Relaxed structures from a DFT study of the Σ31 (7-32)[11-2] symmetric tilt grain boundary in CsCl-type NiAl

They can include metastable forms and reference structures, such as a clean host or a free molecule. Learned potentials proposed many of the starting structures, and made any amorphous part.

One form of the boundary (68 Al and 68 Ni atoms), relaxed in r2SCAN:
136
Lattice="7.0148 0 0 2.3383 9.2057 0 0 0 25.4118" pbc="T T T"
Al 5.841 2.768 0.034
Ni 7.001 7.352 0.078
Ni 1.188 3.482 0.383
Al 2.326 8.091 0.385
Al 3.523 4.221 0.73
Ni 4.657 8.803 0.754
Al 4.661 0.382 1.127
Ni 5.865 5.006 1.102
Ni 6.996 1.121 1.473
Al 8.196 5.717 1.472
Al 2.343 1.835 1.823
Ni 3.521 6.457 1.778
Ni 4.681 2.577 2.235
Al 5.843 7.207 2.235
Al 7 3.366 2.567
Ni 8.166 7.965 2.61
Ni 2.348 4.046 2.897
Al 3.489 8.67 2.915
Al 4.719 4.825 3.227
Ni 3.503 0.2 3.315
Al 5.801 0.952 3.723
Ni 7.013 5.608 3.694
Ni 1.092 1.708 3.945
Al 2.357 6.31 3.926
Al 3.481 2.445 4.437
Ni 4.684 7.037 4.407
Ni 5.829 3.199 4.809
Al 7.027 7.872 4.891
Al 1.192 3.872 5.113
Ni 2.396 8.455 5.101
Ni 3.576 4.734 5.237
Al 2.311 0.13 5.368
Al 5.868 5.456 5.921
Ni 8.206 6.115 5.996
Ni 4.463 0.904 6.085
Al 6.896 1.478 6.194
Al 3.441 6.646 6.744
Al 4.626 3.282 7.007
Ni 2.383 4.339 7.249
Ni 7.028 3.752 7.263
Ni 8.197 8.355 7.299
Ni 3.552 8.942 7.313
Al 5.796 7.885 7.555
Al 2.272 2.043 7.819
Al 8.065 6.081 8.368
Ni 5.632 5.507 8.478
Al 4.699 0.853 8.642
Ni 7.037 1.512 8.566
Al 3.48 4.733 9.194
Ni 2.407 0.131 9.325
Al 2.361 8.475 9.45
Ni 1.227 3.852 9.462
Al 5.858 3.269 9.672
Ni 6.998 7.802 9.753
Al 4.65 7.048 10.125
Ni 3.515 2.434 10.155
Al 1.188 1.707 10.636
Ni 2.261 6.311 10.618
Al 6.97 5.555 10.839
Ni 5.844 1.005 10.868
Ni 4.673 4.803 11.248
Al 3.55 0.222 11.336
Al 2.32 4.067 11.648
Ni 3.517 8.649 11.666
Ni 6.997 3.362 11.952
Al 8.17 7.969 11.996
Al 4.674 2.604 12.328
Ni 5.85 7.18 12.327
Al 3.512 6.437 12.74
Ni 2.352 1.854 12.784
Al 7.027 1.114 13.091
Ni 8.165 5.723 13.089
Al 5.83 4.985 13.436
Ni 4.696 0.403 13.46
Ni 3.488 4.2 13.808
Al 4.692 8.823 13.832
Al 1.157 3.488 14.178
Ni 2.357 8.085 14.179
Ni 5.832 2.749 14.484
Al 7.01 7.371 14.529
Al 3.51 1.999 14.94
Ni 4.672 6.628 14.941
Ni 1.187 1.241 15.316
Al 2.353 5.839 15.273
Al 5.864 0.536 15.621
Ni 7.005 5.159 15.602
Al 4.634 4.381 15.933
Ni 5.85 9.006 16.021
Ni 2.34 3.598 16.4
Al 3.552 8.254 16.429
Al 6.996 2.896 16.632
Ni 8.261 7.498 16.651
Ni 4.669 2.168 17.113
Al 5.872 6.761 17.143
Ni 3.524 6.006 17.515
Al 2.326 1.334 17.597
Ni 6.957 0.751 17.807
Al 8.161 5.333 17.819
Ni 5.777 4.471 17.943
Al 7.042 9.076 18.074
Al 3.485 3.749 18.627
Ni 1.147 3.09 18.702
Ni 4.89 8.301 18.791
Al 2.457 7.728 18.9
Al 5.912 2.56 19.45
Al 4.727 5.923 19.713
Ni 5.801 0.263 20.019
Ni 1.156 0.851 20.005
Ni 6.97 4.866 19.955
Ni 2.325 5.454 19.969
Al 3.557 1.32 20.261
Al 7.081 7.163 20.525
Al 1.288 3.125 21.074
Ni 3.721 3.698 21.184
Ni 2.316 7.693 21.272
Al 4.654 8.352 21.347
Al 5.873 4.473 21.9
Ni 6.946 9.074 22.031
Al 6.992 0.731 22.156
Ni 8.126 5.354 22.168
Al 3.495 5.937 22.378
Ni 2.355 1.403 22.459
Al 4.703 2.158 22.831
Ni 5.838 6.771 22.861
Ni 7.092 2.895 23.324
Al 8.165 7.498 23.342
Al 2.383 3.651 23.545
Ni 3.509 8.201 23.574
Ni 4.68 4.403 23.954
Al 5.803 8.984 24.042
Ni 5.836 0.557 24.372
Al 7.033 5.139 24.354
Al 1.183 1.236 24.702
Ni 2.356 5.844 24.658
Ni 3.503 2.025 25.033
Al 4.679 6.602 25.034

One form of the boundary (66 Al and 66 Ni atoms), relaxed in r2SCAN:
132
Lattice="7.0148 0 0 2.3383 9.2057 0 0 0 24.7571" pbc="T T T"
Ni 9.015 9.179 0.042
Al 2.011 0.735 0.404
Ni 3.179 5.355 0.373
Ni 4.368 1.427 0.743
Al 5.538 6.057 0.681
Al 6.74 2.203 1.059
Ni 7.837 6.791 1.144
Ni 2.064 2.981 1.49
Al 3.146 7.566 1.498
Al 4.391 3.698 1.744
Ni 5.511 8.259 1.778
Ni 6.726 4.451 2.11
Al 7.832 9.017 2.248
Ni 0.802 0.563 2.647
Al 2.001 5.218 2.594
Ni 4.398 5.933 2.83
Al 3.189 1.274 2.977
Ni 5.597 2.105 3.143
Al 6.734 6.713 3.392
Al 0.91 2.837 3.648
Ni 2.038 7.431 3.796
Ni 3.264 3.625 3.86
Al 4.396 8.097 3.951
Al 5.652 4.283 4.224
Al 6.426 0.469 4.845
Ni 7.875 5.083 4.952
Al 3.239 5.745 5.007
Ni 1.77 1.064 5.101
Ni 4.241 1.782 5.104
Ni 5.608 6.422 5.533
Ni 6.847 2.764 5.837
Al 6.061 8.811 5.899
Al 2.279 3.256 6.109
Ni 4.543 4.05 6.158
Ni 3.568 7.97 6.186
Al 8.199 7.16 6.33
Al 5.062 1.941 7.192
Ni 2.778 1.224 7.408
Al 0.394 0.612 7.491
Al 3.952 5.906 7.464
Ni 1.593 5.087 7.616
Al 6.246 4.393 7.81
Ni 7.361 8.911 8.057
Al 4.986 8.175 8.356
Ni 3.762 3.606 8.462
Ni 2.55 7.531 8.604
Al 1.465 2.861 8.712
Al 7.306 6.683 9.038
Ni 6.211 2.081 9.217
Al 3.844 1.351 9.551
Ni 5.039 5.937 9.559
Ni 1.489 0.63 9.763
Al 2.634 5.279 9.817
Ni 7.312 4.467 10.11
Al 8.522 9.073 10.22
Al 5.006 3.723 10.571
Ni 6.17 8.307 10.555
Ni 2.654 3.041 10.885
Al 3.807 7.623 10.89
Al 7.378 2.248 11.325
Ni 8.483 6.861 11.262
Ni 5.033 1.49 11.703
Al 6.176 6.106 11.679
Al 2.655 0.775 11.995
Ni 3.815 5.395 11.958
Al 1.461 4.629 12.343
Ni 0.338 0.027 12.42
Ni 6.174 3.851 12.751
Al 7.342 8.47 12.782
Al 3.815 3.148 13.06
Ni 4.985 7.779 13.121
Al 2.613 7.003 13.438
Ni 1.516 2.415 13.522
Al 6.207 1.64 13.876
Ni 7.289 6.224 13.869
Al 4.962 5.508 14.123
Ni 3.842 0.946 14.157
Ni 2.627 4.754 14.488
Al 1.521 0.189 14.626
Al 7.352 3.988 14.972
Ni 8.551 8.643 15.026
Ni 4.955 3.273 15.209
Al 6.164 7.932 15.355
Ni 3.756 7.1 15.522
Al 2.619 2.493 15.771
Al 8.443 6.368 16.027
Ni 7.315 1.775 16.175
Ni 6.089 5.581 16.239
Al 4.957 1.108 16.33
Al 3.701 4.923 16.602
Al 2.927 8.737 17.224
Ni 1.478 4.123 17.331
Al 6.114 3.461 17.386
Ni 5.112 7.424 17.483
Ni 7.583 8.142 17.48
Ni 3.745 2.784 17.911
Ni 2.506 6.442 18.216
Al 3.292 0.395 18.278
Ni 4.81 5.156 18.536
Al 7.074 5.95 18.487
Ni 5.785 1.236 18.565
Al 1.154 2.046 18.709
Al 4.291 7.264 19.57
Al 5.401 3.299 19.842
Ni 6.575 7.982 19.787
Al 8.959 8.593 19.869
Ni 7.76 4.118 19.994
Al 3.107 4.813 20.189
Ni 1.992 0.294 20.435
Al 4.367 1.031 20.734
Ni 5.591 5.6 20.841
Ni 6.803 1.675 20.982
Al 7.888 6.345 21.09
Al 2.047 2.522 21.416
Ni 3.142 7.124 21.595
Ni 4.314 3.269 21.937
Al 5.509 7.854 21.93
Ni 7.864 8.575 22.141
Al 6.719 3.927 22.196
Ni 2.041 4.738 22.489
Al 0.831 0.133 22.598
Ni 3.183 0.899 22.934
Al 4.347 5.483 22.95
Al 5.546 1.583 23.268
Ni 6.699 6.165 23.264
Ni 0.87 2.345 23.641
Al 1.975 6.958 23.704
Al 3.177 3.1 24.057
Ni 4.32 7.716 24.082
Ni 5.538 3.811 24.337
Al 6.698 8.431 24.374
Al 7.892 4.576 24.722

One form of the boundary (66 Al and 66 Ni atoms), relaxed in r2SCAN:
132
Lattice="7.0148 0 0 2.3383 9.2057 0 0 0 24.6812" pbc="T T T"
Al 4.378 0.409 0.067
Ni 5.555 5.042 0.053
Ni 6.726 1.143 0.367
Al 7.905 5.733 0.397
Al 2.071 1.844 0.713
Ni 3.252 6.437 0.728
Al 5.577 7.274 1.136
Ni 4.36 2.63 1.211
Al 6.724 3.378 1.44
Ni 7.962 7.963 1.459
Al 3.285 8.696 1.738
Ni 2.092 4.04 1.753
Al 4.368 4.862 2.258
Ni 3.164 0.343 2.373
Al 5.523 0.992 2.561
Ni 6.646 5.63 2.597
Ni 0.882 1.703 2.853
Al 2.076 6.272 2.93
Ni 4.451 7.137 3.324
Al 3.271 2.584 3.543
Ni 5.646 3.222 3.584
Al 6.817 7.905 3.627
Al 7.95 3.946 3.841
Ni 2.182 8.572 3.773
Al 1.947 0.162 4.608
Al 5.357 5.247 4.885
Ni 7.669 6.117 4.938
Ni 4.189 0.775 4.954
Al 6.575 1.542 4.978
Ni 2.806 4.607 5.261
Al 3.205 6.983 5.369
Ni 4.83 3.104 6.038
Ni 7.279 3.733 5.999
Ni 8.361 8.403 6.004
Al 6.057 7.658 6.172
Al 2.503 2.401 6.348
Ni 0.385 1.457 7.115
Al 8.482 6.067 7.073
Al 4.968 0.902 7.262
Ni 6.15 5.465 7.28
Ni 2.621 0.153 7.472
Al 3.801 4.754 7.52
Al 2.665 8.453 7.996
Ni 1.487 3.896 8.111
Al 6.133 3.199 8.253
Ni 7.268 7.83 8.344
Ni 3.761 2.508 8.598
Al 4.941 7.074 8.663
Al 1.502 1.675 9.161
Ni 2.643 6.261 9.193
Ni 6.146 0.962 9.434
Al 7.285 5.568 9.473
Al 3.77 0.25 9.75
Ni 4.954 4.823 9.728
Al 2.637 4.037 10.218
Ni 3.803 8.625 10.21
Ni 7.271 3.332 10.531
Al 8.46 7.939 10.527
Al 4.939 2.599 10.849
Ni 6.118 7.235 10.865
Ni 2.616 1.794 11.332
Al 3.827 6.416 11.315
Al 7.286 1.101 11.619
Ni 1.454 5.705 11.627
Ni 4.943 0.381 11.918
Al 6.102 4.976 11.956
Ni 3.798 4.164 12.394
Al 4.975 8.796 12.408
Al 1.448 3.473 12.738
Ni 2.627 8.063 12.708
Ni 6.101 2.769 13.069
Al 7.282 7.362 13.054
Al 3.776 1.931 13.476
Ni 4.993 6.576 13.551
Ni 1.391 1.243 13.799
Al 2.629 5.827 13.781
Al 6.068 0.51 14.079
Ni 7.261 5.166 14.094
Al 4.985 4.344 14.598
Ni 6.189 8.863 14.714
Ni 2.707 3.576 14.938
Al 3.83 8.214 14.902
Ni 8.471 7.503 15.193
Al 7.277 2.933 15.271
Ni 4.902 2.069 15.665
Ni 3.707 5.984 15.925
Al 6.082 6.622 15.884
Al 2.536 1.301 15.967
Ni 7.171 0.633 16.113
Al 1.403 5.26 16.182
Al 7.406 9.044 16.949
Al 3.996 3.959 17.226
Ni 1.684 3.089 17.279
Al 2.778 7.664 17.319
Ni 5.164 8.431 17.295
Ni 6.547 4.598 17.601
Al 6.148 2.223 17.709
Ni 0.992 0.802 18.345
Ni 2.074 5.473 18.34
Ni 4.523 6.102 18.379
Al 3.296 1.547 18.513
Al 6.85 6.805 18.689
Al 0.871 3.139 19.414
Ni 8.968 7.749 19.456
Ni 3.203 3.741 19.621
Al 4.385 8.304 19.602
Ni 6.732 9.053 19.813
Al 5.552 4.452 19.861
Al 6.688 0.752 20.337
Ni 7.866 5.31 20.451
Al 3.22 6.007 20.594
Ni 2.085 1.376 20.684
Ni 5.592 6.698 20.938
Al 4.412 2.132 21.004
Ni 6.71 2.944 21.534
Al 7.851 7.531 21.502
Al 2.068 3.638 21.814
Ni 3.207 8.243 21.775
Ni 4.399 4.382 22.069
Al 5.583 8.956 22.09
Ni 5.55 0.581 22.551
Al 6.716 5.169 22.559
Al 0.893 1.266 22.868
Ni 2.082 5.874 22.871
Ni 3.235 1.97 23.206
Al 4.414 6.607 23.189
Al 5.526 2.79 23.656
Ni 6.737 7.411 23.673
Ni 7.899 3.501 23.968
Al 2.067 8.105 23.959
Al 3.251 4.229 24.297
Ni 4.41 8.825 24.258

The cleaved cell (68 Al and 68 Ni atoms), relaxed in r2SCAN:
136
Lattice="7.0148 0 0 2.3383 9.2057 0 0 0 38.4118" pbc="T T F"
Ni 7.131 1.546 6.777
Al 4.788 0.816 6.936
Al 3.38 4.652 7.33
Ni 2.447 0.146 7.393
Al 2.387 8.522 7.567
Ni 1.211 3.797 7.737
Al 5.846 3.212 7.877
Ni 7.039 7.889 8.078
Al 4.701 7.084 8.2
Ni 3.539 2.466 8.292
Ni 2.322 6.331 8.648
Al 1.238 1.677 8.786
Al 7.036 5.566 8.898
Ni 5.875 0.987 9.157
Ni 4.688 4.849 9.34
Al 3.536 0.234 9.477
Al 2.331 4.079 9.82
Ni 3.514 8.648 9.834
Ni 6.994 3.338 10.144
Al 8.192 7.934 10.162
Ni 5.838 7.153 10.448
Al 4.663 2.625 10.478
Al 3.5 6.428 10.848
Ni 2.368 1.85 10.946
Ni 8.158 5.697 11.235
Al 7.052 1.108 11.277
Ni 4.702 0.403 11.631
Al 5.83 4.98 11.563
Ni 3.491 4.208 11.972
Al 4.704 8.814 11.974
Al 1.17 3.485 12.338
Ni 2.363 8.07 12.339
Ni 5.841 2.759 12.64
Al 7.014 7.36 12.663
Ni 4.679 6.619 13.049
Al 3.524 2.004 13.092
Al 2.359 5.835 13.417
Ni 1.21 1.238 13.472
Al 5.883 0.531 13.773
Ni 7.01 5.153 13.75
Al 4.645 4.386 14.082
Ni 5.873 9.007 14.15
Ni 2.351 3.599 14.555
Al 3.569 8.244 14.567
Al 7.011 2.895 14.784
Ni 8.265 7.49 14.788
Ni 4.691 2.165 15.256
Al 5.877 6.759 15.275
Al 2.351 1.332 15.743
Ni 3.538 6.003 15.665
Ni 6.984 0.747 15.949
Al 8.171 5.335 15.966
Ni 5.793 4.473 16.089
Al 7.053 9.068 16.219
Ni 1.168 3.09 16.85
Al 3.506 3.747 16.768
Ni 4.885 8.298 16.927
Al 2.461 7.718 17.031
Al 5.932 2.559 17.591
Al 4.745 5.925 17.859
Ni 1.183 0.852 18.147
Ni 6.986 4.862 18.102
Ni 2.341 5.446 18.116
Ni 5.833 0.26 18.154
Al 3.587 1.315 18.402
Al 7.118 7.157 18.673
Al 1.306 3.124 19.221
Ni 3.741 3.695 19.318
Ni 2.364 7.689 19.405
Al 4.689 8.354 19.493
Al 5.891 4.473 20.049
Ni 6.977 9.074 20.167
Al 7.015 0.728 20.295
Ni 8.151 5.35 20.312
Al 3.524 5.932 20.528
Ni 2.378 1.406 20.594
Al 4.721 2.157 20.98
Ni 5.874 6.772 20.999
Ni 7.104 2.895 21.466
Al 8.201 7.498 21.476
Al 2.405 3.648 21.691
Ni 3.542 8.2 21.719
Ni 4.706 4.396 22.111
Al 5.831 8.988 22.173
Ni 5.854 0.556 22.506
Al 7.06 5.135 22.495
Al 1.2 1.237 22.83
Ni 2.389 5.84 22.802
Ni 3.51 2.022 23.187
Al 4.714 6.597 23.163
Al 5.847 2.762 23.6
Ni 7.034 7.356 23.62
Ni 1.201 3.47 23.929
Al 2.347 8.089 23.93
Al 3.542 4.207 24.301
Ni 4.675 8.812 24.284
Al 4.676 0.388 24.669
Ni 5.894 4.995 24.658
Ni 7.009 1.116 24.999
Al 8.237 5.705 24.999
Ni 3.566 6.452 25.306
Al 2.337 1.836 25.398
Ni 4.667 2.559 25.849
Al 5.862 7.209 25.754
Al 7.02 3.348 26.122
Ni 8.16 7.959 26.15
Al 3.496 8.685 26.433
Ni 2.37 4.024 26.483
Ni 3.492 0.202 26.829
Al 4.732 4.813 26.802
Al 5.826 0.944 27.248
Ni 7.067 5.617 27.164
Al 2.42 6.313 27.422
Ni 1.094 1.706 27.572
Ni 4.714 7.071 27.895
Al 3.518 2.395 28.086
Ni 5.861 3.172 28.331
Al 7.007 7.929 28.465
Ni 2.387 8.462 28.585
Al 1.237 3.885 28.669
Al 2.262 0.068 28.923
Ni 3.597 4.785 28.882
Al 5.92 5.453 29.297
Ni 8.288 6.122 29.442
Al 6.563 1.362 29.955
Ni 4.121 0.867 30.132
Al 3.363 6.844 30.292
Al 4.595 3.268 30.61
Ni 7.045 3.736 30.681
Ni 8.143 8.241 30.694
Al 2.083 2.187 30.847
Ni 2.419 4.535 30.973
Ni 3.556 9.134 30.954
Al 5.742 7.946 31.146
Ni 5.015 5.52 31.391
Al 7.427 5.929 31.634

The cleaved cell (68 Al and 68 Ni atoms), relaxed in r2SCAN:
136
Lattice="7.0148 0 0 2.3383 9.2057 0 0 0 38.4118" pbc="T T F"
Ni 2.591 4.325 6.332
Al 4.906 3.306 6.567
Ni 7.271 3.819 6.655
Al 2.24 2.229 7.206
Al 8.132 6.007 7.532
Ni 6.91 1.655 7.693
Al 4.639 0.792 7.913
Ni 5.859 5.29 8.035
Ni 2.328 0.162 8.4
Al 3.503 4.734 8.374
Al 2.335 8.564 8.552
Ni 1.205 3.905 8.83
Ni 7.041 7.74 8.931
Al 5.845 3.187 9.121
Al 4.686 7.081 9.252
Ni 3.475 2.457 9.438
Ni 2.297 6.353 9.738
Al 1.139 1.681 9.802
Ni 5.816 0.939 10.12
Al 7.002 5.577 10.155
Al 3.5 0.197 10.47
Ni 4.662 4.873 10.481
Ni 3.492 8.638 10.823
Al 2.337 4.108 10.901
Al 8.153 7.942 11.19
Ni 7.029 3.345 11.271
Al 4.667 2.605 11.572
Ni 5.815 7.202 11.558
Al 3.488 6.457 11.941
Ni 2.339 1.853 11.955
Al 7.014 1.089 12.305
Ni 8.158 5.73 12.354
Ni 4.659 0.378 12.646
Al 5.821 4.992 12.672
Ni 3.49 4.221 13.037
Al 4.658 8.831 13.027
Al 1.17 3.482 13.426
Ni 2.328 8.069 13.405
Ni 5.834 2.743 13.708
Al 6.985 7.374 13.753
Al 3.493 1.997 14.134
Ni 4.652 6.633 14.151
Ni 1.165 1.227 14.527
Al 2.345 5.837 14.509
Al 5.839 0.528 14.825
Ni 6.997 5.163 14.841
Al 4.629 4.382 15.152
Ni 5.823 9.01 15.222
Ni 2.339 3.592 15.636
Al 3.531 8.249 15.645
Al 6.992 2.889 15.859
Ni 8.236 7.494 15.876
Ni 4.657 2.167 16.305
Al 5.854 6.763 16.361
Ni 3.514 6.003 16.736
Al 2.309 1.329 16.809
Ni 6.935 0.742 17.022
Al 8.147 5.329 17.044
Ni 5.767 4.469 17.162
Al 7.017 9.081 17.283
Al 3.482 3.743 17.843
Ni 1.146 3.086 17.934
Ni 4.87 8.297 18.018
Al 2.435 7.722 18.11
Al 5.901 2.548 18.655
Al 4.71 5.918 18.933
Ni 5.781 0.253 19.232
Ni 1.138 0.842 19.221
Ni 6.95 4.856 19.179
Ni 2.307 5.445 19.19
Al 3.541 1.315 19.479
Al 7.07 7.151 19.757
Al 1.265 3.119 20.302
Ni 3.7 3.694 20.394
Ni 2.315 7.688 20.478
Al 4.651 8.346 20.569
Al 5.847 4.478 21.128
Ni 6.936 9.072 21.25
Al 6.978 0.726 21.368
Ni 8.104 5.345 21.39
Al 3.479 5.932 21.603
Ni 2.344 1.4 21.676
Al 4.684 2.16 22.05
Ni 5.826 6.77 22.107
Ni 7.066 2.891 22.536
Al 8.161 7.492 22.553
Al 2.362 3.646 22.766
Ni 3.508 8.195 22.776
Ni 4.654 4.407 23.19
Al 5.798 8.985 23.26
Ni 5.828 0.56 23.571
Al 7.008 5.131 23.587
Al 1.175 1.235 23.903
Ni 2.334 5.829 23.884
Ni 3.483 2.03 24.26
Al 4.662 6.6 24.278
Al 5.816 2.771 24.659
Ni 7.003 7.346 24.704
Ni 1.159 3.466 25.007
Al 2.339 8.085 24.986
Al 3.488 4.229 25.385
Ni 4.659 8.824 25.375
Al 4.652 0.389 25.74
Ni 5.828 4.981 25.766
Ni 6.989 1.128 26.057
Al 8.183 5.691 26.107
Al 2.319 1.854 26.47
Ni 3.509 6.456 26.457
Al 5.836 7.208 26.84
Ni 4.646 2.599 26.854
Ni 8.198 7.948 27.141
Al 6.984 3.339 27.222
Al 3.507 8.711 27.511
Ni 2.323 4.036 27.588
Ni 3.493 0.27 27.931
Al 4.669 4.8 27.942
Al 5.833 0.974 28.256
Ni 6.985 5.541 28.291
Al 2.308 6.284 28.61
Ni 1.128 1.751 28.674
Ni 4.644 7.06 28.974
Al 3.517 2.478 29.16
Al 7.014 7.79 29.29
Ni 5.872 3.137 29.481
Ni 2.374 8.508 29.582
Al 1.166 3.962 29.859
Al 2.334 0.131 30.038
Ni 3.497 4.765 30.012
Ni 4.69 0.687 30.376
Al 5.808 5.395 30.498
Ni 8.079 6.258 30.718
Al 6.962 1.404 30.879
Al 3.409 6.831 31.206
Al 6.075 7.909 31.844
Ni 8.44 8.422 31.757
Ni 3.761 8.928 32.08
